Relaxed surfaces of Hf4B8Ta2BiTl (Imm2)

Miller indices refer to the conventional cell with roughly a = 3.1 Å, b = 3.4 Å, c = 40.7 Å. A slab's termination, or an adsorbate's site, needn't be the most stable one. Unless it was free, the lattice is the bulk crystal's, which may come from another functional.

A (001) slab (8 B, 1 Bi, 4 Hf, 2 Ta and 1 Tl atoms), relaxed in PBEsol with the first 8 atoms held:
16
Lattice="3.1338 0 0 0 3.3467 0 0 0 32.0031" pbc="T T F"
Hf 0 1.673 12.375
B 1.567 0 13.314
B 0 0 14.267
Ta 1.567 1.673 15.008
Ta 0 0 16.807
B 1.567 1.673 17.553
B 0 1.673 18.504
Hf 1.567 0 19.444
Tl 0 0 7.574
Hf 1.567 1.673 9.682
B 0 0 10.58
B 1.567 0 11.451
B 0 1.673 20.375
B 1.567 1.673 21.226
Hf 0 0 22.195
Bi 1.567 1.673 24.522

A (110) slab (40 B, 5 Bi, 20 Hf, 10 Ta and 5 Tl atoms), relaxed in PBEsol with the first 22 atoms held:
80
Lattice="4.5849 0 0 -2.2924 20.1608 0 0 0 26.4375" pbc="T T F"
B 3.664 1.749 12.075
Hf 1.372 2.675 12.075
B 3.664 3.613 12.075
B 1.372 8.804 12.075
Hf -0.921 9.744 12.075
B 1.372 10.672 12.075
B 2.593 0.885 13.219
B 2.593 4.567 13.219
Ta 0.301 5.308 13.219
Ta 2.593 7.107 13.219
B 0.301 7.853 13.219
B 0.301 11.532 13.219
Hf 2.593 12.487 13.219
Bi 0.301 14.803 13.219
Tl 0.301 17.961 13.219
Hf -1.992 20.111 13.219
B 1.522 1.749 14.363
Hf 3.815 2.675 14.363
B 1.522 3.613 14.363
B -0.77 8.804 14.363
Hf 1.522 9.744 14.363
B -0.77 10.672 14.363
Hf 3.34 9.622 7.543
B 1.121 8.744 7.639
B 1.11 10.465 7.585
Bi -0.046 13.889 7.887
Tl 0.027 18.06 8.411
B -0.01 11.422 8.512
B -0.018 7.759 8.577
Hf 2.269 12.308 8.622
Hf 4.54 0.014 8.707
B 2.305 4.691 8.74
Ta 0.012 5.311 8.724
B 2.3 0.799 8.766
Ta 2.295 7.078 8.755
B 1.205 1.744 9.733
B 1.214 3.614 9.676
Hf 3.502 2.691 9.757
B 3.51 8.776 9.793
B -1.077 10.62 9.775
Hf 1.213 9.698 9.852
Bi 2.445 14.687 10.703
Tl 2.448 17.902 10.807
B 0.146 0.901 10.927
B 0.156 4.566 10.937
Ta 0.149 7.101 10.942
B 2.439 11.513 10.915
Hf 0.151 12.462 10.885
Ta 2.444 5.307 10.968
B 2.444 7.837 10.961
Hf 0.146 20.114 10.991
B 0.463 0.897 15.539
B 0.454 4.584 15.479
Ta 2.749 5.316 15.494
Ta 0.449 7.107 15.466
B 2.735 7.854 15.496
B 2.752 11.503 15.5
Hf 0.468 12.529 15.462
Hf 0.46 20.147 15.566
Tl -1.845 17.99 15.675
Bi 2.755 14.764 15.774
Hf 1.685 2.727 16.585
B 3.975 3.647 16.643
B 3.979 1.811 16.661
Hf -0.612 9.716 16.662
B 1.691 10.655 16.708
B 1.678 8.799 16.759
Ta 0.602 5.336 17.687
Ta 2.885 7.1 17.708
B 0.587 7.729 17.695
B 0.611 11.562 17.717
Hf 2.935 12.419 17.657
Hf 0.635 0.111 17.864
B 2.9 0.994 17.852
B 2.91 4.653 17.864
Tl 0.553 18.094 18.059
B 1.789 1.934 18.841
B 1.772 3.66 18.799
Bi 0.66 13.692 18.766
Hf 4.136 2.783 18.891

A (118) slab (40 B, 5 Bi, 20 Hf, 10 Ta and 5 Tl atoms), relaxed in PBEsol with the first 32 atoms held:
80
Lattice="4.5849 0 0 1.6908 22.14 0 0 0 26.1931" pbc="T T F"
B 1.673 4.708 11.006
B 2.744 7.665 11.092
Ta 2.894 2.69 11.346
Hf 3.965 5.564 11.395
Hf 5.036 8.535 11.487
B 0.602 3.369 11.655
Tl 4.886 14.464 11.666
B 1.673 6.409 11.778
B 5.957 18.533 12.257
Bi 2.744 10.644 12.444
B 2.443 21.572 12.38
Hf 2.593 16.423 12.555
Hf 3.664 19.377 12.639
Ta 3.045 0.107 12.686
B 4.886 17.273 12.941
B 5.957 20.231 13.027
B 4.116 3.762 13.089
B 0.602 6.72 13.175
Ta 0.752 1.745 13.429
Hf 1.823 4.618 13.478
Hf 2.894 7.589 13.57
B 3.045 2.424 13.738
Tl 2.744 13.519 13.749
B 4.116 5.463 13.861
B 3.815 17.588 14.34
Bi 5.187 9.698 14.527
B 4.886 20.627 14.463
Hf 5.036 15.477 14.638
Hf 1.522 18.431 14.722
Ta 2.593 21.301 14.769
B 2.744 16.328 15.024
B 3.815 19.286 15.11
Tl 4.631 16.701 7.269
B 5.682 20.503 8.186
B 0.485 1.436 8.35
Hf 2.262 18.503 8.35
Hf 3.346 21.349 8.484
Ta 2.769 2.011 8.589
B 3.96 0.042 8.728
B 4.589 19.267 8.743
B 3.883 5.577 9.012
B 4.918 8.584 9.057
Bi 4.858 10.985 9.123
Ta 0.466 3.615 9.342
Hf 1.526 6.469 9.307
B 2.752 4.305 9.49
Hf 2.582 9.356 9.538
Tl 2.444 15.676 9.47
B 3.813 7.303 9.576
B 3.506 19.532 10.159
B 2.895 0.41 10.301
Hf 4.731 17.445 10.435
Ta 0.606 1.06 10.637
Hf 5.8 20.361 10.584
B 2.429 18.245 10.814
B 3.504 21.199 10.913
B 1.978 2.799 15.208
B 3.047 5.734 15.261
Ta 3.188 0.797 15.479
Hf 4.268 3.65 15.528
Hf 0.748 6.617 15.661
B 0.898 1.452 15.812
B 1.971 4.486 15.948
Tl 5.178 12.608 16.182
B 1.678 16.706 16.52
B 2.742 19.697 16.633
Bi 3.039 8.557 16.719
Hf 2.923 14.66 16.703
Hf 3.968 17.536 16.822
Ta 5.028 20.386 16.771
B 5.144 15.435 17.008
B 1.608 18.43 17.1
B 4.418 1.821 17.397
B 0.906 4.716 17.431
Ta 2.716 21.994 17.527
Hf 2.142 2.658 17.627
Hf 3.214 5.554 17.675
B 3.315 0.424 17.769
B 4.37 3.501 17.928
Bi 0.941 6.667 18.966

A (116) slab (40 B, 5 Bi, 20 Hf, 10 Ta and 5 Tl atoms), relaxed in PBEsol with the first 24 atoms held:
80
Lattice="4.5849 0 0 -0.4512 21.2967 0 0 0 24.8099" pbc="T T F"
B 3.815 8.26 10.565
B 2.744 5.223 10.739
B 2.443 19.186 10.659
Bi 0.301 12.539 10.813
B 2.894 1.375 11.846
Tl 0.301 15.529 11.831
B 2.744 8.706 11.925
B 1.372 19.636 12.021
Ta 0.602 2.077 12.085
B 1.673 5.754 12.128
Hf 0.451 9.61 12.233
Hf 3.664 20.512 12.319
Hf 3.965 6.644 12.431
Hf 2.593 17.564 12.524
B 1.823 0.104 12.622
Ta 2.894 3.78 12.665
B 1.673 7.522 12.73
B 0.301 18.449 12.825
B 0.602 4.485 12.905
Bi 2.744 11.802 12.979
B 0.752 0.638 14.012
Tl 2.744 14.791 13.996
B 0.602 7.969 14.09
B 3.815 18.899 14.186
Tl 0.053 17.27 7.274
Bi 2.409 12.532 7.472
B 2.626 2.964 7.642
B 2.467 10.153 7.679
Ta 0.325 3.562 7.826
B 1.1 21.178 7.787
B 1.435 7.155 7.913
Hf 3.799 0.755 7.997
Hf 3.659 8.064 8.108
Hf 0.133 10.972 8.09
B 1.518 1.612 8.155
Hf 2.265 19.201 8.156
B 1.369 8.921 8.305
Ta 2.605 5.233 8.422
B 0.306 5.937 8.497
B 0.008 20.003 8.47
Tl 2.452 16.472 9.554
B 0.453 2.136 9.683
B 0.296 9.379 9.738
B 3.507 20.408 9.848
Ta 2.749 2.82 9.956
B 3.818 6.487 9.97
Hf 2.582 10.346 10.119
Hf 1.218 21.279 10.184
Hf 1.52 7.378 10.306
Hf 0.152 18.351 10.338
B 3.956 0.854 10.426
Ta 0.445 4.522 10.499
Ta 3.052 1.336 14.248
B 4.12 5.012 14.33
Hf 2.889 8.86 14.412
Hf 1.528 19.782 14.448
Hf 1.824 5.889 14.566
Hf 0.468 16.866 14.685
Ta 0.747 3.042 14.796
B 3.813 20.673 14.78
B 4.116 6.767 14.9
B 2.755 17.759 15.037
B 3.042 3.727 15.063
Bi 0.599 10.866 15.329
Ta 0.899 0.636 16.324
B 3.049 7.135 16.35
Tl 0.553 14.079 16.272
B 2.749 21.233 16.255
Hf 0.773 7.988 16.524
B 1.684 18.255 16.456
B 1.977 4.249 16.603
Hf 3.979 19.109 16.662
Hf 4.285 5.104 16.751
Hf 2.933 16.228 16.821
B 1.616 20.024 16.839
Ta 3.173 2.305 16.927
B 1.931 5.972 16.967
B 0.875 2.896 17.112
B 0.573 17.032 17.068
Bi 3.086 9.189 17.74

A (118) slab (40 B, 5 Bi, 20 Hf, 10 Ta and 5 Tl atoms), relaxed in PBEsol with the first 28 atoms held:
80
Lattice="4.5849 0 0 1.6908 22.14 0 0 0 24.9364" pbc="T T F"
Ta 2.292 6.472 10.756
Hf 3.363 9.345 10.804
Hf 4.434 12.316 10.896
B 4.585 7.151 11.064
Tl 4.284 18.246 11.075
B 1.071 10.19 11.187
B 3.664 0.175 11.666
B 4.735 3.214 11.789
Bi 2.142 14.425 11.853
Hf 1.372 1.018 12.049
Hf 1.992 20.204 11.964
Ta 2.443 3.888 12.095
B 3.664 1.872 12.436
B 4.284 21.055 12.35
B 3.514 7.544 12.498
B 4.585 10.501 12.585
Ta 4.735 5.526 12.839
Hf 1.221 8.4 12.887
Hf 2.292 11.371 12.979
B 2.443 6.205 13.147
Tl 2.142 17.301 13.158
B 3.514 9.245 13.27
B 3.213 21.369 13.749
B 2.593 2.268 13.872
Bi 4.585 13.48 13.936
Hf 4.434 19.259 14.047
Hf 3.815 0.073 14.132
Ta 0.301 2.943 14.178
B 3.402 2.068 7.613
Bi 2.035 16.024 7.613
B 4.467 5.183 7.757
Hf 4.555 0.052 7.876
Hf 1.06 2.935 7.901
Ta 2.169 5.756 7.998
B 3.365 3.782 8.13
B 2.302 0.85 8.175
B 3.283 9.331 8.419
B 4.323 12.334 8.505
Hf 0.915 10.239 8.701
Tl 1.913 19.106 8.743
Ta 4.445 7.371 8.751
Hf 1.987 13.169 8.829
B 2.145 8.074 8.905
B 3.21 11.065 8.987
B 1.218 1.155 9.593
Bi 4.344 15.444 9.591
B 2.293 4.171 9.711
Hf 4.135 21.163 9.829
Hf 3.51 1.991 10.01
Ta 4.589 4.83 10.045
B 1.213 2.83 10.329
B 1.824 22.017 10.253
B 1.081 8.48 10.414
B 2.14 11.412 10.443
B 1.514 0.937 14.518
B 2.151 20.134 14.494
B 1.376 6.582 14.602
B 2.45 9.525 14.676
Ta 2.586 4.584 14.888
Hf 3.662 7.425 14.924
Hf 4.724 10.41 15.096
B 4.881 5.24 15.219
B 1.369 8.258 15.341
Tl 4.576 16.522 15.399
B 0.449 1.352 16.042
B 5.663 20.5 15.954
Ta 2.732 2.042 16.182
Bi 2.415 12.253 16.232
Hf 2.324 18.44 16.177
Hf 3.372 21.335 16.243
B 3.902 0.089 16.516
B 4.549 19.239 16.453
B 3.81 5.627 16.802
B 4.862 8.56 16.751
Ta 0.422 3.656 16.937
Hf 1.525 6.471 17.028
Tl 2.295 15.235 17.002
Hf 2.607 9.343 17.067
B 2.71 4.228 17.176
B 3.77 7.333 17.32

A (114) slab (40 B, 5 Bi, 20 Hf, 10 Ta and 5 Tl atoms), relaxed in PBEsol with the first 32 atoms held:
80
Lattice="4.5849 0 0 1.9916 20.6734 0 0 0 26.0284" pbc="T T F"
B 1.522 0.44 10.912
Ta 2.593 5.919 10.982
Hf 3.815 1.344 11.117
B 4.886 6.646 11.147
Tl 2.443 17.009 11.153
B 1.522 2.258 11.325
Hf 4.735 19.106 11.629
B 2.443 20.017 11.836
B 4.886 10.234 11.962
Hf 2.593 11.165 12.173
B 3.815 7.32 12.473
B 0.451 2.935 12.651
Hf 1.522 8.237 12.681
Bi 4.886 13.424 12.685
Ta 2.744 3.658 12.815
B 3.815 9.141 12.887
B 5.957 20.607 13.143
Ta 5.036 5.412 13.213
Hf 1.673 0.837 13.348
B 2.744 6.139 13.378
Tl 4.886 16.503 13.384
B 3.965 1.752 13.555
Hf 2.593 18.6 13.86
B 4.886 19.511 14.067
B 2.744 9.728 14.192
Hf 5.036 10.659 14.404
B 1.673 6.814 14.704
B 2.894 2.429 14.882
Hf 3.965 7.73 14.912
Bi 2.744 12.917 14.916
Ta 0.602 3.152 15.046
B 1.673 8.635 15.117
Bi 4.537 13.444 6.947
B 4.592 11.147 7.534
Hf 2.261 11.982 7.786
B 3.572 8.221 8.132
Hf 1.21 9.143 8.223
B 4.774 4.034 8.306
B 3.502 10.013 8.313
Ta 2.471 4.649 8.425
B 3.706 0.958 8.768
Ta 4.747 6.377 8.848
B 2.446 7.084 8.842
Tl 4.657 17.526 8.819
Hf 1.363 1.868 8.901
B 3.667 2.74 8.951
Hf 2.272 19.694 9.403
B 4.595 20.552 9.577
B 2.428 10.654 9.685
Hf 4.718 11.66 9.956
Bi 2.432 13.887 10.135
B 1.373 7.803 10.25
B 2.597 3.439 10.425
Hf 3.659 8.732 10.486
Ta 4.894 4.155 10.619
B 1.36 9.62 10.637
Ta 2.887 4.915 15.41
B 3.828 20.136 15.403
Hf 4.123 0.344 15.546
B 0.599 5.629 15.602
B 1.824 1.27 15.784
Tl 2.736 16.009 15.798
Hf 5.052 18.152 16.086
B 2.76 19.078 16.352
B 5.192 9.177 16.526
Hf 2.911 10.068 16.579
B 4.116 6.324 17.084
Hf 1.838 7.191 17.127
B 0.756 1.985 17.191
Ta 3.041 2.692 17.184
B 4.066 8.094 17.269
Ta 0.731 4.418 17.603
Bi 5.22 11.509 17.556
B 3.015 5.029 17.727
B 6.269 19.719 17.704
Hf 3.984 20.596 17.828
B 4.21 0.846 17.897
Tl 5.167 15.663 18.199
Hf 2.936 17.768 18.323
B 5.16 18.566 18.446

A (101) slab (32 B, 4 Bi, 16 Hf, 8 Ta and 4 Tl atoms), relaxed in PBEsol with the first 24 atoms held:
64
Lattice="3.3467 0 0 -1.6733 20.2216 0 0 0 27.253" pbc="T T F"
Ta 1.673 6.722 11.346
B 0 8.413 11.477
B 0 10.275 11.622
Hf 1.673 12.085 11.762
Hf 1.673 19.686 12.353
B 1.673 1.258 12.493
B 1.673 3.117 12.637
Ta 0 4.807 12.768
B 0 7.343 12.966
Hf 1.673 9.229 13.112
B 0 11.012 13.251
Bi 0 14.273 13.504
Tl 0 17.421 13.749
B 1.673 0.275 13.988
Hf 0 2.06 14.127
B 1.673 3.947 14.273
Ta 1.673 6.479 14.47
B 0 8.17 14.601
B 0 10.032 14.746
Hf 1.673 11.843 14.887
Hf 1.673 19.444 15.478
B 1.673 1.015 15.617
B 1.673 2.874 15.762
Ta 0 4.564 15.893
Tl 0 18.743 6.755
B 1.673 0.944 7.825
Hf 0 2.658 7.826
B 1.673 4.491 8.172
Ta 1.673 6.964 8.303
B 0 8.584 8.397
B 0 10.422 8.549
Hf 1.673 12.089 8.595
Hf 1.673 20.061 9.151
B 1.673 1.597 9.401
B 1.673 3.394 9.523
Ta 0 5.095 9.636
B 0 7.545 9.865
Hf 1.673 9.414 9.955
Bi 0 14.336 9.951
B 0 11.21 10.14
Tl 0 17.655 10.382
B 1.673 0.548 10.855
Hf 0 2.337 11.018
B 1.673 4.2 11.178
B 0 7.099 16.061
Hf 1.673 8.96 16.222
B 0 10.733 16.375
Bi 0 13.944 16.928
B 1.673 0.061 17.1
Tl 0 17.294 17.206
Hf 0 1.874 17.285
B 1.673 3.746 17.376
Ta 1.673 6.194 17.599
B 0 7.899 17.709
B 0 9.717 17.854
Hf 1.673 11.487 18.043
B 1.673 0.871 18.688
Hf 1.673 19.445 18.676
B 1.673 2.7 18.843
Ta 0 4.325 18.933
B 0 6.802 19.059
Hf 1.673 8.608 19.401
B 0 10.312 19.449
Bi 0 12.37 20.488

A (112) slab (40 B, 5 Bi, 20 Hf, 10 Ta and 5 Tl atoms), relaxed in PBEsol with the first 30 atoms held:
80
Lattice="4.5849 0 0 -0.1504 20.2901 0 0 0 26.0086" pbc="T T F"
B 0.301 7.287 10.906
B 0.301 10.943 11.321
B 1.522 1.093 11.355
Hf 2.593 11.892 11.429
Hf 3.815 2.014 11.459
B 1.522 2.946 11.565
Bi 0.301 14.193 11.69
Tl 0.301 17.33 12.046
B 3.815 8.103 12.15
Hf 1.522 9.037 12.256
Hf 2.593 19.467 12.288
B 0.451 0.105 12.394
B 3.815 9.959 12.361
B 0.451 3.765 12.809
Ta 2.744 4.501 12.892
Ta 0.451 6.288 13.095
B 2.744 7.029 13.179
B 3.965 0.835 13.628
B 2.744 10.685 13.594
Hf 1.673 1.756 13.732
Hf 0.451 11.634 13.702
B 3.965 2.688 13.838
Bi 2.744 13.935 13.963
Tl 2.744 17.073 14.319
B 1.673 7.845 14.423
Hf 3.965 8.779 14.529
B 1.673 9.701 14.633
Hf 0.451 19.209 14.561
B 2.744 20.138 14.667
B 2.894 3.507 15.082
Tl -0.012 18.059 7.195
B 3.579 8.609 7.746
Hf 1.212 9.507 7.769
B 3.558 10.338 7.931
Hf 2.252 19.971 7.893
B 0.161 0.496 7.99
B 0.166 4.408 8.37
Ta 2.456 5.029 8.429
Ta 0.154 6.796 8.639
B 2.428 7.505 8.553
Bi 2.403 14.019 8.888
B 3.652 1.35 9.033
B 2.442 11.132 8.998
Hf 1.36 2.291 9.157
B 3.658 3.226 9.18
Hf 0.128 12.071 9.175
Tl 2.444 17.174 9.567
B 1.37 8.351 9.884
B 2.588 0.386 10.132
Hf 3.661 9.263 10.057
B 1.367 10.191 10.093
Hf 0.144 19.697 10.1
B 2.6 4.022 10.54
Ta 0.304 4.762 10.652
Ta 2.592 6.546 10.827
Ta 0.605 4.241 15.157
Ta 2.891 6.023 15.327
B 0.591 6.762 15.439
B 1.83 0.614 15.895
Hf 4.121 1.535 15.935
B 0.611 10.389 15.872
Hf 2.908 11.402 15.949
B 1.828 2.444 16.105
Bi 0.6 13.522 16.507
Tl 0.526 16.753 16.648
B 4.12 7.55 16.8
Hf 1.831 8.472 16.808
Hf 2.926 19.059 16.861
B 4.134 9.396 16.965
B 0.601 19.96 16.968
Ta 3.042 3.999 17.346
B 0.763 3.293 17.436
Ta 0.742 5.755 17.551
B 3.029 6.38 17.613
B 4.224 0.467 18.065
B 3.054 10.16 18.078
Hf 0.793 11.014 18.139
Hf 1.984 1.301 18.223
B 4.202 2.192 18.243
Bi 3.104 12.092 19.424

A (114) slab (40 B, 5 Bi, 20 Hf, 10 Ta and 5 Tl atoms), relaxed in PBEsol with the first 28 atoms held:
80
Lattice="4.5849 0 0 1.9916 20.6734 0 0 0 25.8492" pbc="T T F"
Ta 2.443 4.67 10.916
B 3.514 10.154 10.988
B 3.664 0.947 11.244
Ta 4.735 6.425 11.315
Hf 1.372 1.85 11.449
B 2.443 7.152 11.48
Tl 4.585 17.515 11.486
B 3.664 2.765 11.657
Hf 2.292 19.613 11.962
B 4.585 20.524 12.168
B 2.443 10.74 12.294
Hf 4.735 11.671 12.505
B 1.372 7.826 12.805
B 2.593 3.442 12.983
Hf 3.664 8.743 13.013
Bi 2.443 13.93 13.018
Ta 4.886 4.164 13.147
B 1.372 9.648 13.219
B 1.522 0.44 13.475
Ta 2.593 5.919 13.545
Hf 3.815 1.344 13.68
B 4.886 6.646 13.71
Tl 2.443 17.009 13.716
B 1.522 2.258 13.888
Hf 4.735 19.106 14.192
B 2.443 20.017 14.399
B 4.886 10.234 14.525
Hf 2.593 11.165 14.736
Bi 2.091 13.973 7.309
Hf 4.531 0.073 7.565
B 2.291 0.769 7.796
B 2.148 11.67 7.876
Hf 4.399 12.508 8.137
B 1.126 8.747 8.467
B 2.301 4.572 8.626
Hf 3.351 9.668 8.563
B 1.057 10.535 8.651
Ta 4.608 5.183 8.75
B 1.193 1.496 8.948
Hf 3.502 2.402 9.185
Ta 2.299 6.907 9.179
B 4.582 7.609 9.178
Tl 2.16 18.141 9.169
B 1.209 3.316 9.319
Hf 4.435 20.156 9.744
B 0.14 0.377 9.926
B 4.574 11.176 10.029
Hf 2.275 12.175 10.294
Bi 4.568 14.41 10.498
B 3.517 8.32 10.586
B 4.739 3.957 10.754
Hf 1.218 9.245 10.82
B 3.819 7.321 15.066
B 0.454 2.954 15.194
Hf 1.522 8.218 15.209
Ta 2.751 3.67 15.368
B 3.815 9.126 15.452
Bi 4.866 13.309 15.462
Ta 5.041 5.415 15.744
B 5.964 20.65 15.708
Hf 1.677 0.89 15.845
B 2.746 6.13 15.936
B 3.972 1.777 16.109
Tl 4.861 16.633 16.08
Hf 2.622 18.703 16.501
B 4.882 19.605 16.677
B 2.741 9.655 16.828
Hf 5.051 10.544 16.933
B 1.672 6.817 17.412
B 2.903 2.482 17.527
Ta 0.596 3.191 17.513
Hf 3.979 7.686 17.467
B 1.625 8.582 17.58
Tl 2.573 15.249 17.673
Ta 2.88 4.912 17.932
B 3.772 20.28 17.854
Bi 2.765 11.988 18.018
Hf 4.125 0.417 18.097
B 0.571 5.524 18.061
B 1.76 1.3 18.212

A (112) slab (40 B, 5 Bi, 20 Hf, 10 Ta and 5 Tl atoms), relaxed in PBEsol with the first 26 atoms held:
80
Lattice="4.5849 0 0 -0.1504 20.2901 0 0 0 25.9494" pbc="T T F"
Tl 0.301 17.33 11.283
B 3.815 8.103 11.387
Hf 1.522 9.037 11.493
Hf 2.593 19.467 11.525
B 0.451 0.105 11.631
B 3.815 9.959 11.598
B 0.451 3.765 12.046
Ta 2.744 4.501 12.129
Ta 0.451 6.288 12.332
B 2.744 7.029 12.416
B 2.744 10.685 12.831
B 3.965 0.835 12.865
Hf 0.451 11.634 12.939
Hf 1.673 1.756 12.969
B 3.965 2.688 13.075
Bi 2.744 13.935 13.2
Tl 2.744 17.073 13.556
B 1.673 7.845 13.66
Hf 3.965 8.779 13.766
Hf 0.451 19.209 13.798
B 1.673 9.701 13.87
B 2.744 20.138 13.904
B 2.894 3.507 14.319
Ta 0.602 4.243 14.402
Ta 2.894 6.03 14.605
B 0.602 6.771 14.689
B 0.179 4.385 7.609
Bi 2.385 13.452 7.568
Ta 2.456 5.023 7.696
Ta 0.163 6.729 7.902
B 2.449 7.366 7.952
B 3.702 1.381 8.423
Hf 1.358 2.288 8.442
B 3.663 3.161 8.394
B 2.433 11.207 8.357
Hf 0.11 12.052 8.515
Tl 2.509 17.59 8.902
B 1.362 8.347 9.002
Hf 3.653 9.257 9.205
B 2.607 0.396 9.34
B 1.353 10.188 9.254
Hf 0.129 19.81 9.258
B 2.591 4.016 9.786
Ta 0.298 4.754 9.905
Ta 2.595 6.52 10.106
B 0.308 7.276 10.162
B 1.519 1.105 10.593
B 0.294 10.905 10.556
Hf 3.814 2.032 10.731
Hf 2.577 11.923 10.709
Bi 0.293 14.172 10.657
B 1.519 2.936 10.781
B 0.605 10.412 15.117
B 1.838 0.609 15.161
Hf 4.125 1.502 15.208
Hf 2.892 11.353 15.248
B 1.825 2.449 15.349
Bi 0.598 13.561 15.687
B 4.116 7.567 15.939
Hf 1.83 8.49 15.975
Tl 0.598 16.767 15.998
Hf 2.909 18.989 16.045
B 4.12 9.402 16.152
B 0.617 19.94 16.21
Ta 3.058 3.978 16.6
B 0.76 3.304 16.68
Ta 0.756 5.78 16.816
B 3.056 6.429 17.036
B 4.278 0.425 17.485
Hf 1.997 1.311 17.526
B 4.218 2.231 17.497
B 3.052 10.071 17.491
Hf 0.775 10.961 17.475
B 1.923 7.32 18.079
Hf 4.285 8.178 18.266
B 1.932 9.022 18.309
Hf 0.794 18.841 18.3
B 3.023 19.642 18.346
Bi 3.089 12.449 18.387
Tl 3.02 16.732 18.408

A (110) slab (40 B, 5 Bi, 20 Hf, 10 Ta and 5 Tl atoms), relaxed in PBEsol with the first 32 atoms held:
80
Lattice="4.5849 0 0 -2.2924 20.1608 0 0 0 25.2938" pbc="T T F"
B 0.15 0.885 10.931
B 0.15 4.567 10.931
Ta 2.443 5.308 10.931
Ta 0.15 7.107 10.931
B 2.443 7.853 10.931
B 2.443 11.532 10.931
Hf 0.15 12.487 10.931
Bi 2.443 14.803 10.931
Tl 2.443 17.961 10.931
Hf 0.15 20.111 10.931
B 3.664 1.749 12.075
Hf 1.372 2.675 12.075
B 3.664 3.613 12.075
B 1.372 8.804 12.075
Hf -0.921 9.744 12.075
B 1.372 10.672 12.075
B 2.593 0.885 13.219
B 2.593 4.567 13.219
Ta 0.301 5.308 13.219
Ta 2.593 7.107 13.219
B 0.301 7.853 13.219
B 0.301 11.532 13.219
Hf 2.593 12.487 13.219
Bi 0.301 14.803 13.219
Tl 0.301 17.961 13.219
Hf -1.992 20.111 13.219
B 1.522 1.749 14.363
Hf 3.815 2.675 14.363
B 1.522 3.613 14.363
B -0.77 8.804 14.363
Hf 1.522 9.744 14.363
B -0.77 10.672 14.363
B 3.405 1.861 7.632
Hf 1.06 2.708 7.561
B 3.425 3.595 7.631
B 1.134 8.822 7.634
Hf 3.352 9.709 7.556
B 1.119 10.554 7.623
Bi -0.035 14.141 8.086
B 2.295 0.943 8.627
B 2.282 4.62 8.553
B -0.01 7.801 8.558
B -0.001 11.478 8.573
Hf 4.554 0.052 8.662
Ta -0.007 5.298 8.702
Ta 2.286 7.121 8.703
Hf 2.276 12.402 8.685
Tl 0.113 17.554 8.736
B 1.215 1.783 9.796
B 1.217 3.631 9.787
B 3.513 8.793 9.785
B -1.073 10.651 9.792
Hf 3.506 2.706 9.857
Hf 1.218 9.722 9.857
B 0.456 0.907 15.513
B 0.448 4.568 15.489
Ta 2.742 5.317 15.455
Ta 0.446 7.095 15.453
B 2.736 7.849 15.484
B 2.75 11.499 15.502
Hf 0.467 12.526 15.463
Hf 0.456 20.112 15.45
Tl -1.846 17.901 15.677
Bi 2.737 14.736 15.792
B 3.984 1.759 16.708
Hf 1.69 2.698 16.672
Hf -0.609 9.71 16.654
B 1.693 10.642 16.711
B 3.975 3.625 16.756
B 1.681 8.789 16.754
Hf 0.654 0.032 17.738
B 2.887 0.82 17.671
B 2.892 4.713 17.691
Ta 0.589 5.351 17.676
Ta 2.882 7.064 17.672
B 0.599 7.704 17.69
B 0.611 11.542 17.721
Hf 2.935 12.4 17.67
Tl 0.595 18.141 18.107
Bi 0.661 13.644 18.809

A (013) slab (32 B, 4 Bi, 16 Hf, 8 Ta and 4 Tl atoms), relaxed in PBEsol with the first 24 atoms held:
64
Lattice="3.1338 0 0 1.5669 20.7764 0 0 0 28.939" pbc="T T F"
Hf 3.134 2.474 12.146
Ta 3.134 15.901 12.251
Bi 1.567 8.029 12.487
Hf 3.134 20.606 12.804
Hf 1.567 13.343 12.888
Tl 1.567 4.965 13.25
Ta 1.567 18.051 13.44
Hf 3.134 10.681 13.551
B 1.567 1.972 13.995
B 1.567 15.582 14.055
B 3.134 1.133 14.204
B 3.134 14.659 14.285
B 3.134 12.847 14.736
B 1.567 20.1 14.654
B 1.567 12.012 14.944
B 3.134 19.175 14.885
Hf 3.134 3.283 15.393
Ta 3.134 16.71 15.499
Bi 1.567 8.838 15.734
Hf 1.567 0.638 16.051
Hf 1.567 14.152 16.136
Tl 1.567 5.774 16.497
Ta 1.567 18.86 16.688
Hf 3.134 11.489 16.798
B 1.567 0.223 7.648
B 1.567 20.168 7.764
B 1.567 18.432 8.208
B 3.134 17.591 8.557
Hf 3.134 1.549 8.74
Ta 3.134 15.159 9.111
Bi 1.567 7.452 9.252
Hf 1.567 12.559 9.646
Hf 3.134 19.746 9.607
Tl 1.566 4.126 9.885
Ta 1.567 17.222 10.218
Hf 3.134 9.888 10.376
B 1.567 1.168 10.719
B 1.567 14.767 10.817
B 3.134 0.337 10.934
B 3.134 13.843 11.004
B 1.567 19.293 11.42
B 3.134 12.049 11.471
B 1.567 11.225 11.68
B 3.134 18.379 11.665
B 1.567 2.789 17.256
B 1.567 16.379 17.27
B 3.134 1.943 17.476
B 3.134 15.472 17.515
B 3.134 0.154 17.941
B 3.134 13.645 18.005
B 3.134 19.999 18.128
B 1.567 12.832 18.223
Hf 3.134 4.068 18.645
Ta 3.134 17.544 18.713
Bi 1.567 9.845 19.231
Hf 1.567 1.466 19.306
Hf 1.567 15.019 19.331
Tl 1.567 6.616 19.659
Ta 1.566 19.607 19.825
Hf 3.134 12.434 20.201
B 1.567 17.182 20.37
B 3.134 16.34 20.718
B 3.134 14.602 21.173
B 1.567 13.773 21.29
